Relaxed structures from a DFT study of Ti(OMe)4 adsorbed on TiN(111), with a full layer of NH in the places of the next N

They can include metastable forms and reference structures, such as a clean host or a free molecule. Learned potentials proposed many of the starting structures, and made any amorphous part.

A slab (C4H24N48O16Ti49), relaxed in r2SCAN+rVV10 with the first 48 atoms held:
141
Lattice="10.3475 0 0 -5.1737 8.9612 0 0 0 34" pbc="T T F"
O 1.725 0 5
O 6.898 0 5
O -0.862 1.494 5
O 4.311 1.494 5
O 1.725 2.987 5
O 6.898 2.987 5
O -0.862 4.481 5
O 4.311 4.481 5
O -3.449 5.974 5
O 1.725 5.974 5
O -0.862 7.468 5
O 4.311 7.468 5
Ti 3.449 0 5.95
Ti 8.623 0 5.95
Ti 0.862 1.494 5.95
Ti 6.036 1.494 5.95
Ti -1.725 2.987 5.95
Ti 3.449 2.987 5.95
Ti 0.862 4.481 5.95
Ti 6.036 4.481 5.95
Ti -1.725 5.974 5.95
Ti 3.449 5.974 5.95
Ti -4.311 7.468 5.95
Ti 0.862 7.468 5.95
N 0 0 7.17
N 5.174 0 7.17
N 2.587 1.494 7.17
N 7.761 1.494 7.17
N 0 2.987 7.17
N 5.174 2.987 7.17
N -2.587 4.481 7.17
N 2.587 4.481 7.17
N 0 5.974 7.17
N 5.174 5.974 7.17
N -2.587 7.468 7.17
N 2.587 7.468 7.17
Ti 1.725 0 8.389
Ti 6.898 0 8.389
Ti -0.862 1.494 8.389
Ti 4.311 1.494 8.389
Ti 1.725 2.987 8.389
Ti 6.898 2.987 8.389
Ti -0.862 4.481 8.389
Ti 4.311 4.481 8.389
Ti -3.449 5.974 8.389
Ti 1.725 5.974 8.389
Ti -0.862 7.468 8.389
Ti 4.311 7.468 8.389
N 3.45 0 9.61
N 8.623 0 9.611
N 0.862 1.494 9.61
N 6.036 1.494 9.611
N -1.725 2.987 9.611
N 3.45 2.988 9.61
N 0.862 4.481 9.611
N 6.037 4.481 9.611
N -1.725 5.974 9.611
N 3.449 5.975 9.611
N -4.312 7.468 9.61
N 0.862 7.468 9.611
Ti -0.001 0.004 10.833
Ti 5.174 0 10.834
Ti 2.589 1.496 10.831
Ti 7.762 1.493 10.837
Ti -0.001 2.987 10.836
Ti 5.173 2.989 10.835
Ti -2.585 4.481 10.838
Ti 2.589 4.481 10.835
Ti 0 5.975 10.836
Ti 5.174 5.975 10.835
Ti -2.585 7.469 10.833
Ti 2.585 7.47 10.836
N 1.725 0.002 12.045
N 4.309 1.494 12.049
N 1.726 2.986 12.049
N 1.726 5.976 12.05
N 4.311 7.47 12.05
N -0.863 1.494 12.056
N 6.899 2.989 12.051
N -0.865 4.482 12.054
N 4.311 4.48 12.055
N -3.447 5.973 12.052
N -0.862 7.467 12.053
N 1.726 8.96 12.053
Ti 3.451 0.003 13.279
Ti 8.631 0.003 13.294
Ti 0.866 1.497 13.281
Ti 6.038 1.495 13.27
Ti -1.72 2.99 13.293
Ti 3.448 2.988 13.291
Ti 0.862 4.487 13.269
Ti 6.032 4.485 13.291
Ti -1.726 5.982 13.298
Ti 3.452 5.976 13.286
Ti -4.307 7.469 13.274
Ti 0.867 7.475 13.288
N 5.175 5.976 14.347
N -2.588 7.472 14.348
N 5.175 0.003 14.354
N 2.585 1.492 14.36
N 7.757 1.496 14.353
N 0.004 2.99 14.355
N 5.175 2.984 14.357
N 2.581 4.481 14.352
N 7.759 4.48 14.364
N 0.004 5.974 14.355
N 2.59 7.467 14.364
N -5.168 8.957 14.355
H 0.062 0 15.368
H 5.141 0.004 15.369
H 2.564 1.445 15.374
H 7.689 1.479 15.364
H 5.184 2.925 15.37
H 0.058 3.016 15.367
H 2.545 4.464 15.364
H 7.711 4.452 15.377
H 0.026 5.965 15.368
H 5.178 6.06 15.359
H 2.615 7.439 15.378
H -2.634 7.527 15.363
H 9.369 1.669 16.75
H 4.309 4.504 16.822
H -1.668 5.812 16.886
H 8.498 0.195 17.205
H -0.696 7.199 17.411
C 9.246 0.923 17.541
H 2.986 5.465 17.513
O 4.823 6.377 17.477
O -2.721 7.479 17.486
C 4.049 5.217 17.612
C -1.61 6.63 17.613
O 0.135 0.303 17.796
Ti 5.942 7.612 18.152
H 8.879 1.418 18.446
H 4.213 4.751 18.589
H -1.545 6.21 18.623
O 6.018 7.357 19.93
H -4.837 8.958 21.129
C -4.495 7.921 21.199
H -3.545 7.904 21.743
H 5.117 7.347 21.771

A slab (C4H24N48O16Ti49), relaxed in r2SCAN+rVV10 with the first 48 atoms held:
141
Lattice="10.3475 0 0 -5.1737 8.9612 0 0 0 34" pbc="T T F"
O 1.725 0 5
O 6.898 0 5
O -0.862 1.494 5
O 4.311 1.494 5
O 1.725 2.987 5
O 6.898 2.987 5
O -0.862 4.481 5
O 4.311 4.481 5
O -3.449 5.974 5
O 1.725 5.974 5
O -0.862 7.468 5
O 4.311 7.468 5
Ti 3.449 0 5.95
Ti 8.623 0 5.95
Ti 0.862 1.494 5.95
Ti 6.036 1.494 5.95
Ti -1.725 2.987 5.95
Ti 3.449 2.987 5.95
Ti 0.862 4.481 5.95
Ti 6.036 4.481 5.95
Ti -1.725 5.974 5.95
Ti 3.449 5.974 5.95
Ti -4.311 7.468 5.95
Ti 0.862 7.468 5.95
N 0 0 7.17
N 5.174 0 7.17
N 2.587 1.494 7.17
N 7.761 1.494 7.17
N 0 2.987 7.17
N 5.174 2.987 7.17
N -2.587 4.481 7.17
N 2.587 4.481 7.17
N 0 5.974 7.17
N 5.174 5.974 7.17
N -2.587 7.468 7.17
N 2.587 7.468 7.17
Ti 1.725 0 8.389
Ti 6.898 0 8.389
Ti -0.862 1.494 8.389
Ti 4.311 1.494 8.389
Ti 1.725 2.987 8.389
Ti 6.898 2.987 8.389
Ti -0.862 4.481 8.389
Ti 4.311 4.481 8.389
Ti -3.449 5.974 8.389
Ti 1.725 5.974 8.389
Ti -0.862 7.468 8.389
Ti 4.311 7.468 8.389
N 3.449 0 9.611
N 8.623 0 9.609
N 0.863 1.494 9.61
N 6.035 1.493 9.611
N -1.724 2.987 9.61
N 3.449 2.988 9.611
N 0.863 4.481 9.611
N 6.036 4.481 9.611
N -1.725 5.974 9.612
N 3.449 5.975 9.611
N -4.311 7.468 9.611
N 0.861 7.468 9.61
Ti 0.001 0.002 10.834
Ti 5.173 0 10.835
Ti 2.587 1.495 10.837
Ti 7.761 1.495 10.83
Ti 0 2.99 10.834
Ti 5.175 2.988 10.835
Ti 2.587 4.482 10.836
Ti 7.76 4.478 10.834
Ti 0.002 5.976 10.837
Ti 5.175 5.973 10.836
Ti -2.587 7.47 10.839
Ti 2.584 7.469 10.832
N 6.897 -0.001 12.048
N -0.862 1.496 12.047
N -0.861 4.479 12.05
N 4.312 7.467 12.046
N 1.725 0 12.056
N 4.312 1.493 12.051
N 1.724 2.987 12.053
N 6.898 2.989 12.052
N 4.313 4.482 12.052
N 1.724 5.975 12.055
N 6.895 5.974 12.052
N -0.861 7.47 12.054
Ti 3.453 0.003 13.293
Ti 8.623 0.005 13.27
Ti 0.866 1.493 13.288
Ti 6.042 1.498 13.276
Ti -1.723 2.986 13.284
Ti 3.455 2.994 13.279
Ti 0.865 4.479 13.289
Ti 6.037 4.491 13.297
Ti -1.724 5.974 13.269
Ti 3.448 5.983 13.284
Ti -4.312 7.477 13.293
Ti 0.862 7.469 13.293
N 10.343 0.001 14.348
N 5.177 0.002 14.362
N 2.593 1.498 14.355
N 7.762 1.491 14.354
N -0.001 2.985 14.362
N 5.174 2.986 14.354
N -2.584 4.482 14.358
N 2.589 4.481 14.357
N -0.005 5.97 14.352
N 5.174 5.979 14.354
N -2.585 7.465 14.355
N 2.591 7.471 14.355
H 5.184 0.05 15.375
H 7.776 1.445 15.369
H 2.592 1.531 15.368
H 5.172 2.945 15.367
H -0.022 2.954 15.376
H -2.55 4.463 15.371
H 2.617 4.489 15.372
H -0.043 5.927 15.363
H 5.099 6.008 15.366
H -2.583 7.389 15.366
H 2.59 7.528 15.368
H 5.07 8.959 15.359
H -3.366 8.924 16.73
H 6.008 4.459 16.918
H 0.539 7.461 16.874
H 1.481 5.978 17.102
H 1.223 1.445 17.509
H 4.453 3.824 17.488
O 4.629 5.867 17.481
O 5.07 8.847 17.489
C 1.219 0.351 17.568
C 1.217 6.94 17.558
C 5.206 4.602 17.65
O 2.361 7.728 17.774
Ti 4.107 7.453 18.147
H 1.692 0.053 18.511
H 0.695 6.756 18.503
H 5.615 4.493 18.66
O 4.331 7.391 19.931
H 2.658 7.85 21.051
C 3.718 7.603 21.171
H 4.21 8.427 21.697
H 3.8 6.703 21.788

A slab (C4H24N48O16Ti49), relaxed in r2SCAN+rVV10 with the first 48 atoms held:
141
Lattice="10.3475 0 0 -5.1737 8.9612 0 0 0 34" pbc="T T F"
O 1.725 0 5
O 6.898 0 5
O -0.862 1.494 5
O 4.311 1.494 5
O 1.725 2.987 5
O 6.898 2.987 5
O -0.862 4.481 5
O 4.311 4.481 5
O -3.449 5.974 5
O 1.725 5.974 5
O -0.862 7.468 5
O 4.311 7.468 5
Ti 3.449 0 5.95
Ti 8.623 0 5.95
Ti 0.862 1.494 5.95
Ti 6.036 1.494 5.95
Ti -1.725 2.987 5.95
Ti 3.449 2.987 5.95
Ti 0.862 4.481 5.95
Ti 6.036 4.481 5.95
Ti -1.725 5.974 5.95
Ti 3.449 5.974 5.95
Ti -4.311 7.468 5.95
Ti 0.862 7.468 5.95
N 0 0 7.17
N 5.174 0 7.17
N 2.587 1.494 7.17
N 7.761 1.494 7.17
N 0 2.987 7.17
N 5.174 2.987 7.17
N -2.587 4.481 7.17
N 2.587 4.481 7.17
N 0 5.974 7.17
N 5.174 5.974 7.17
N -2.587 7.468 7.17
N 2.587 7.468 7.17
Ti 1.725 0 8.389
Ti 6.898 0 8.389
Ti -0.862 1.494 8.389
Ti 4.311 1.494 8.389
Ti 1.725 2.987 8.389
Ti 6.898 2.987 8.389
Ti -0.862 4.481 8.389
Ti 4.311 4.481 8.389
Ti -3.449 5.974 8.389
Ti 1.725 5.974 8.389
Ti -0.862 7.468 8.389
Ti 4.311 7.468 8.389
N 3.448 0.001 9.61
N 8.623 0.003 9.614
N 0.861 1.497 9.614
N 6.035 1.489 9.61
N -1.724 2.988 9.609
N 3.449 2.986 9.611
N 0.869 4.479 9.612
N 6.035 4.481 9.609
N -1.723 5.974 9.609
N 3.451 5.974 9.614
N -4.315 7.473 9.609
N 0.866 7.466 9.61
Ti -0.001 0.002 10.839
Ti 2.587 1.494 10.831
Ti 7.762 1.504 10.836
Ti -0.009 2.994 10.841
Ti 5.176 2.986 10.832
Ti -2.586 4.48 10.82
Ti 2.597 4.477 10.845
Ti 0.006 5.971 10.831
Ti 5.182 5.98 10.837
Ti -2.594 7.469 10.825
Ti 2.588 7.471 10.835
Ti -0.002 8.95 10.834
N 4.308 1.492 12.048
N 6.905 2.991 12.046
N -0.859 4.476 12.046
N -3.447 5.971 12.043
N -0.856 7.467 12.041
N -0.872 1.512 12.062
N 1.726 2.988 12.057
N 4.311 4.478 12.053
N 1.727 5.974 12.059
N 4.313 7.469 12.058
N -3.451 8.96 12.052
N 1.726 8.959 12.052
Ti 6.001 4.46 13.241
Ti -1.684 5.998 13.203
Ti 8.625 0.016 13.295
Ti 0.864 1.511 13.29
Ti 6.034 1.486 13.27
Ti -1.727 3.001 13.299
Ti 3.465 2.981 13.318
Ti 0.87 4.488 13.312
Ti 3.469 5.981 13.3
Ti -4.309 7.473 13.298
Ti 0.871 7.459 13.317
Ti -1.726 8.955 13.282
N 7.75 1.5 14.344
N 0.004 2.996 14.349
N 5.165 2.976 14.331
N 0.002 5.981 14.336
N 0.003 0.007 14.352
N 2.587 1.483 14.357
N 2.595 4.479 14.359
N 5.187 5.97 14.354
N -2.584 7.445 14.35
N 2.595 7.474 14.361
N -0.002 8.956 14.351
N 7.728 4.488 14.53
H -2.947 5.42 14.852
H 5.422 2.975 15.324
H -0.241 5.88 15.328
H 5.177 0.022 15.367
H 2.581 1.471 15.372
H 7.719 1.519 15.36
H -0.119 2.918 15.361
H 2.585 4.468 15.374
H 5.272 5.899 15.368
H -2.505 7.467 15.363
H 2.594 7.462 15.376
H -5.163 8.957 15.367
Ti 7.866 4.16 16.546
O -1.366 2.694 16.957
O 6.397 3.04 16.971
O -0.999 5.263 16.968
O 6.761 5.612 17.035
H 9.271 0.663 17.07
H -3.933 7.632 17.145
H 1.011 5.624 17.165
H 4.403 2.677 17.31
C 8.837 1.492 17.648
H 0.473 4.006 17.687
C 0.2 5.069 17.658
C -3.403 6.831 17.684
H -2.338 7.094 17.744
H 7.777 1.264 17.826
C 5.262 3.184 17.774
H 5.006 4.243 17.908
H 9.355 1.525 18.614
H 0.128 5.438 18.689
H -3.809 6.801 18.703
H 5.416 2.733 18.762

A slab (C4H24N48O16Ti49), relaxed in r2SCAN+rVV10 with the first 48 atoms held:
141
Lattice="10.3475 0 0 -5.1737 8.9612 0 0 0 34" pbc="T T F"
O 1.725 0 5
O 6.898 0 5
O -0.862 1.494 5
O 4.311 1.494 5
O 1.725 2.987 5
O 6.898 2.987 5
O -0.862 4.481 5
O 4.311 4.481 5
O -3.449 5.974 5
O 1.725 5.974 5
O -0.862 7.468 5
O 4.311 7.468 5
Ti 3.449 0 5.95
Ti 8.623 0 5.95
Ti 0.862 1.494 5.95
Ti 6.036 1.494 5.95
Ti -1.725 2.987 5.95
Ti 3.449 2.987 5.95
Ti 0.862 4.481 5.95
Ti 6.036 4.481 5.95
Ti -1.725 5.974 5.95
Ti 3.449 5.974 5.95
Ti -4.311 7.468 5.95
Ti 0.862 7.468 5.95
N 0 0 7.17
N 5.174 0 7.17
N 2.587 1.494 7.17
N 7.761 1.494 7.17
N 0 2.987 7.17
N 5.174 2.987 7.17
N -2.587 4.481 7.17
N 2.587 4.481 7.17
N 0 5.974 7.17
N 5.174 5.974 7.17
N -2.587 7.468 7.17
N 2.587 7.468 7.17
Ti 1.725 0 8.389
Ti 6.898 0 8.389
Ti -0.862 1.494 8.389
Ti 4.311 1.494 8.389
Ti 1.725 2.987 8.389
Ti 6.898 2.987 8.389
Ti -0.862 4.481 8.389
Ti 4.311 4.481 8.389
Ti -3.449 5.974 8.389
Ti 1.725 5.974 8.389
Ti -0.862 7.468 8.389
Ti 4.311 7.468 8.389
N 3.45 0 9.61
N 8.622 0.001 9.612
N 0.862 1.493 9.611
N 6.037 1.494 9.611
N -1.724 2.987 9.611
N 3.45 2.988 9.609
N 0.863 4.481 9.611
N 6.036 4.481 9.61
N -1.724 5.974 9.61
N 3.448 5.975 9.612
N -4.313 7.468 9.61
N 0.863 7.468 9.611
Ti 0.001 -0.001 10.835
Ti 5.177 0.002 10.835
Ti 2.588 1.496 10.83
Ti 7.76 1.495 10.839
Ti 0.001 2.988 10.835
Ti 5.172 2.991 10.833
Ti -2.587 4.481 10.835
Ti 2.588 4.477 10.834
Ti 0.001 5.973 10.837
Ti 5.175 5.977 10.834
Ti -2.59 7.47 10.831
Ti 2.586 7.47 10.841
N 1.722 -0.001 12.047
N 4.312 1.496 12.047
N 4.312 4.478 12.05
N -0.861 7.468 12.047
N 6.898 0 12.06
N -0.862 1.493 12.052
N 1.725 2.988 12.053
N 6.898 2.987 12.051
N -0.861 4.482 12.052
N -3.45 5.976 12.051
N 1.722 5.974 12.052
N 4.314 7.47 12.053
Ti 3.446 0.002 13.265
Ti 8.626 0.005 13.294
Ti 0.868 1.497 13.278
Ti 6.04 1.495 13.286
Ti -1.717 2.999 13.281
Ti 3.451 2.984 13.289
Ti 0.865 4.492 13.294
Ti 6.038 4.477 13.28
Ti -1.725 5.982 13.282
Ti 3.452 5.972 13.269
Ti 0.862 7.478 13.3
Ti 6.036 7.466 13.295
N -2.585 7.467 14.349
N 0.002 0.003 14.359
N 5.166 0 14.357
N 2.588 1.489 14.356
N 7.766 1.5 14.356
N 0.001 2.987 14.354
N 5.174 2.985 14.361
N -2.586 4.481 14.355
N 2.59 4.483 14.358
N 0.001 5.978 14.353
N 5.171 5.97 14.356
N 2.591 7.464 14.354
H 0.004 0.022 15.372
H 5.063 0.044 15.366
H 2.598 1.418 15.369
H 7.784 1.581 15.366
H 0.021 2.953 15.367
H 5.161 2.96 15.376
H -2.611 4.529 15.368
H 2.601 4.461 15.373
H 5.141 5.898 15.367
H -0.072 6.013 15.365
H 2.615 7.364 15.362
H -2.561 7.538 15.362
H 6.947 0.001 16.426
H 5.96 7.353 16.778
H -1.125 4.033 17.113
H 0.607 4.398 17.203
O -0.647 5.999 17.455
O -2.659 8.231 17.466
C 1.585 8.917 17.503
C -0.373 4.638 17.631
C -4.018 7.922 17.638
H -4.597 8.849 17.714
O 0.201 8.832 17.742
H 2.117 8.053 17.918
H 7.152 0.864 17.971
Ti -1.076 7.617 18.116
H -4.185 7.337 18.551
H -0.372 4.375 18.694
O -1.218 7.441 19.9
H -0.011 8.673 21.035
C -0.818 7.941 21.144
H -1.663 8.427 21.643
H -0.465 7.123 21.779

The free adsorbate (C4H12O4Ti), relaxed in r2SCAN+rVV10:
21
C4H12O4Ti
Ti 0.208 0.226 -0.228
C 2.932 -0.775 -0.941
O 1.891 0.161 -0.901
H 3.108 -1.218 0.046
H 2.708 -1.581 -1.648
H 3.854 -0.281 -1.264
C -1.596 2.524 -1.036
O -0.474 1.869 -0.511
H -2.125 3.059 -0.241
H -2.29 1.815 -1.501
H -1.281 3.25 -1.791
C -1.55 -2.204 -0.766
O -0.83 -1.027 -0.998
H -1.506 -2.491 0.291
H -1.141 -3.021 -1.368
H -2.599 -2.062 -1.045
C 0.132 0.373 2.826
O 0.266 -0.143 1.532
H -0.546 -0.256 3.411
H -0.268 1.392 2.806
H 1.105 0.391 3.326

A slab (C4H24N48O16Ti49), relaxed in rev-vdW-DF2 with the first 48 atoms held:
141
Lattice="10.362 0 0 -5.181 8.9737 0 0 0 34.0476" pbc="T T F"
O 1.727 0 5.007
O 6.908 0 5.007
O -0.863 1.496 5.007
O 4.317 1.496 5.007
O 1.727 2.991 5.007
O 6.908 2.991 5.007
O -0.863 4.487 5.007
O 4.317 4.487 5.007
O -3.454 5.982 5.007
O 1.727 5.982 5.007
O -0.863 7.479 5.007
O 4.317 7.479 5.007
Ti 3.454 0 5.958
Ti 8.635 0 5.958
Ti 0.863 1.496 5.958
Ti 6.045 1.496 5.958
Ti -1.727 2.991 5.958
Ti 3.454 2.991 5.958
Ti 0.863 4.487 5.958
Ti 6.045 4.487 5.958
Ti -1.727 5.982 5.958
Ti 3.454 5.982 5.958
Ti -4.317 7.479 5.958
Ti 0.863 7.479 5.958
N 0 0 7.18
N 5.181 0 7.18
N 2.591 1.496 7.18
N 7.772 1.496 7.18
N 0 2.991 7.18
N 5.181 2.991 7.18
N -2.591 4.487 7.18
N 2.591 4.487 7.18
N 0 5.982 7.18
N 5.181 5.982 7.18
N -2.591 7.479 7.18
N 2.591 7.479 7.18
Ti 1.727 0 8.401
Ti 6.908 0 8.401
Ti -0.863 1.496 8.401
Ti 4.317 1.496 8.401
Ti 1.727 2.991 8.401
Ti 6.908 2.991 8.401
Ti -0.863 4.487 8.401
Ti 4.317 4.487 8.401
Ti -3.454 5.982 8.401
Ti 1.727 5.982 8.401
Ti -0.863 7.479 8.401
Ti 4.317 7.479 8.401
N 3.454 0.001 9.623
N 8.635 0 9.624
N 0.864 1.496 9.623
N 6.045 1.496 9.624
N -1.727 2.991 9.624
N 3.455 2.993 9.623
N 0.863 4.487 9.624
N 6.045 4.487 9.624
N -1.727 5.982 9.624
N 3.454 5.984 9.624
N -4.317 7.479 9.623
N 0.864 7.478 9.624
Ti 0 0.003 10.85
Ti 2.593 1.499 10.847
Ti 5.181 2.994 10.85
Ti -2.589 7.48 10.849
Ti 5.181 0.001 10.85
Ti 7.773 1.496 10.853
Ti 0 2.992 10.851
Ti -2.589 4.488 10.852
Ti 2.592 4.488 10.851
Ti 0 5.984 10.852
Ti 5.182 5.984 10.851
Ti 2.589 7.481 10.852
N 1.728 0.001 12.062
N 6.91 0 12.069
N -0.864 1.496 12.07
N 4.316 1.497 12.066
N 1.729 2.991 12.065
N 6.908 2.993 12.067
N -0.865 4.489 12.07
N 4.317 4.486 12.069
N -3.453 5.983 12.067
N 1.728 5.984 12.066
N -0.863 7.478 12.069
N 4.317 7.48 12.067
Ti 3.454 0.002 13.296
Ti 8.642 0.003 13.31
Ti 0.867 1.499 13.294
Ti 6.046 1.497 13.288
Ti -1.723 2.995 13.305
Ti 3.454 2.992 13.305
Ti 0.864 4.492 13.289
Ti 6.042 4.49 13.303
Ti -1.729 5.99 13.309
Ti 3.456 5.984 13.299
Ti -4.315 7.479 13.295
Ti 0.866 7.484 13.303
N 5.182 0.003 14.381
N 2.589 1.494 14.385
N 7.769 1.499 14.379
N 0.003 2.993 14.381
N 5.182 2.99 14.383
N 2.587 4.488 14.379
N 7.77 4.487 14.387
N 0.003 5.983 14.38
N 5.182 5.983 14.374
N -2.592 7.482 14.376
N 2.592 7.477 14.388
N -5.176 8.972 14.38
H 0.07 0.009 15.402
H 5.153 0.009 15.405
H 2.57 1.455 15.409
H 7.722 1.498 15.4
H 5.193 2.947 15.406
H 0.04 2.995 15.404
H 2.563 4.472 15.402
H 7.729 4.473 15.41
H 0.015 5.969 15.403
H 5.173 6.022 15.398
H 2.606 7.446 15.412
H -2.626 7.52 15.401
H 9.317 1.708 17.054
H 4.338 4.274 17.096
H -1.638 5.686 17.094
H 8.482 0.133 17.172
H -0.656 7.142 17.428
H 3.019 5.357 17.629
O 4.902 6.201 17.564
O -2.691 7.412 17.565
C 9.21 0.799 17.669
C -1.562 6.586 17.73
O 0.105 0.171 17.8
C 4.077 5.087 17.795
Ti 5.966 7.513 18.215
H 8.815 1.085 18.659
H 4.19 4.721 18.831
H -1.447 6.271 18.782
O 6.014 7.324 20.01
H -4.755 8.972 21.202
C -4.455 7.913 21.279
H -3.487 7.861 21.805
H 5.155 7.378 21.882

A slab (C4H24N48O16Ti49), relaxed in vdW-DF2 with the first 48 atoms held:
141
Lattice="10.6041 0 0 -5.3021 9.1834 0 0 0 34.8432" pbc="T T F"
O 1.768 0 5.124
O 7.069 0 5.124
O -0.883 1.531 5.124
O 4.418 1.531 5.124
O 1.768 3.061 5.124
O 7.069 3.061 5.124
O -0.883 4.592 5.124
O 4.418 4.592 5.124
O -3.535 6.122 5.124
O 1.768 6.122 5.124
O -0.883 7.653 5.124
O 4.418 7.653 5.124
Ti 3.534 0 6.098
Ti 8.837 0 6.098
Ti 0.883 1.531 6.098
Ti 6.186 1.531 6.098
Ti -1.768 3.061 6.098
Ti 3.534 3.061 6.098
Ti 0.883 4.592 6.098
Ti 6.186 4.592 6.098
Ti -1.768 6.122 6.098
Ti 3.534 6.122 6.098
Ti -4.418 7.653 6.098
Ti 0.883 7.653 6.098
N 0 0 7.348
N 5.302 0 7.348
N 2.651 1.531 7.348
N 7.953 1.531 7.348
N 0 3.061 7.348
N 5.302 3.061 7.348
N -2.651 4.592 7.348
N 2.651 4.592 7.348
N 0 6.122 7.348
N 5.302 6.122 7.348
N -2.651 7.653 7.348
N 2.651 7.653 7.348
Ti 1.768 0 8.597
Ti 7.069 0 8.597
Ti -0.883 1.531 8.597
Ti 4.418 1.531 8.597
Ti 1.768 3.061 8.597
Ti 7.069 3.061 8.597
Ti -0.883 4.592 8.597
Ti 4.418 4.592 8.597
Ti -3.535 6.122 8.597
Ti 1.768 6.122 8.597
Ti -0.883 7.653 8.597
Ti 4.418 7.653 8.597
N 3.535 0.001 9.847
N 8.836 0 9.848
N 0.884 1.531 9.847
N 6.186 1.531 9.848
N -1.767 3.061 9.848
N 3.536 3.063 9.847
N 0.884 4.592 9.848
N 6.186 4.592 9.848
N -1.767 6.122 9.848
N 3.534 6.123 9.848
N -4.418 7.653 9.847
N 0.883 7.653 9.848
Ti -0.001 0.003 11.101
Ti 5.302 0.001 11.103
Ti 2.654 1.535 11.099
Ti 7.954 1.531 11.105
Ti 0 3.062 11.103
Ti 5.302 3.063 11.102
Ti -2.649 4.592 11.104
Ti 2.652 4.592 11.102
Ti 0 6.123 11.105
Ti 5.303 6.124 11.102
Ti -2.649 7.654 11.101
Ti 2.649 7.655 11.105
N 1.768 0.001 12.339
N 7.071 -0.001 12.348
N -0.884 1.531 12.348
N 4.417 1.531 12.345
N 1.768 3.061 12.345
N 7.069 3.062 12.345
N -0.885 4.593 12.348
N 4.418 4.59 12.346
N -3.533 6.123 12.345
N 1.768 6.123 12.346
N -0.883 7.653 12.347
N 4.418 7.654 12.345
Ti 3.535 0.003 13.611
Ti 8.845 0.003 13.626
Ti 0.887 1.533 13.608
Ti 6.189 1.533 13.606
Ti -1.762 3.066 13.619
Ti 3.535 3.061 13.62
Ti 0.884 4.596 13.608
Ti 6.184 4.595 13.616
Ti -1.769 6.13 13.623
Ti 3.538 6.123 13.614
Ti -4.418 7.652 13.612
Ti 0.886 7.66 13.62
N 5.301 0.002 14.695
N 2.649 1.528 14.697
N 7.952 1.533 14.694
N 0.002 3.062 14.695
N 5.303 3.06 14.696
N 2.65 4.592 14.694
N 7.951 4.592 14.699
N 0.002 6.123 14.694
N 5.303 6.122 14.684
N -2.654 7.657 14.688
N 2.653 7.652 14.701
N -5.297 9.182 14.69
H 0.066 0.006 15.708
H 5.279 0.011 15.715
H 2.631 1.497 15.716
H 7.924 1.537 15.711
H 5.304 3.042 15.715
H 0.026 3.052 15.714
H 2.638 4.58 15.713
H 7.924 4.585 15.719
H 0.013 6.107 15.712
H 5.297 6.135 15.704
H 2.663 7.627 15.721
H -2.679 7.697 15.708
H 8.681 0.08 17.513
H -1.738 5.824 17.505
H 9.486 1.665 17.561
H 4.711 4.202 17.708
H -0.71 7.264 17.684
H 3.3 5.271 17.871
O 5.142 6.218 17.909
O -2.726 7.599 17.982
O 0.091 0.069 18.072
C 9.404 0.695 18.061
C -1.584 6.74 18.085
C 4.322 5.089 18.219
Ti 6.122 7.628 18.57
H 9.046 0.848 19.083
H -1.393 6.477 19.131
H 4.308 4.909 19.298
O 6.088 7.487 20.399
C -4.308 8.156 21.643
H -4.714 9.172 21.607
H -3.239 8.21 21.868
H 5.795 7.601 22.44
